Relaxed surfaces of OCu12Ni6 (P21/m)

Miller indices refer to the conventional cell with roughly a = 4.4 Å, b = 5.0 Å, c = 19.3 Å, beta = 90.1°. A slab's termination, or an adsorbate's site, needn't be the most stable one. Unless it was free, the lattice is the bulk crystal's, which may come from another functional.

A (001) slab (24 Cu, 12 Ni and 2 O atoms, net moment 8.2 μB), relaxed in r2SCAN:
38
Lattice="4.3463 0 0 0 5.0214 0 0 0 32.8987" pbc="T T F"
O 3.529 1.255 7.153
Cu 2.768 2.562 8.234
Cu 2.768 4.97 8.234
Cu 0.655 1.255 8.306
Cu 0.619 3.766 8.388
Cu 2.094 3.766 10.325
Cu 4.243 0.007 10.394
Cu 2.065 1.255 10.352
Cu 4.243 2.504 10.394
Cu 3.512 1.255 12.444
Cu 1.351 2.516 12.435
Cu 3.516 3.766 12.44
Cu 1.351 5.016 12.435
Ni 2.792 0.001 14.484
Ni 0.621 1.255 14.468
Ni 2.792 2.51 14.484
Ni 0.615 3.766 14.481
Ni 4.238 0 16.449
Ni 2.066 1.255 16.449
Ni 4.238 2.511 16.449
Ni 2.064 3.766 16.45
Ni 3.515 1.255 18.418
Ni 1.338 2.512 18.415
Ni 3.509 3.766 18.431
Ni 1.338 5.021 18.415
Cu 2.778 0.005 20.464
Cu 0.614 1.255 20.459
Cu 2.778 2.506 20.464
Cu 0.618 3.766 20.455
Cu 4.233 2.517 22.505
Cu 2.065 3.766 22.547
Cu 4.233 5.015 22.505
Cu 2.036 1.255 22.574
Cu 3.511 1.255 24.511
Cu 3.475 3.766 24.593
Cu 1.362 0.052 24.664
Cu 1.362 2.459 24.664
O 0.6 3.766 25.746
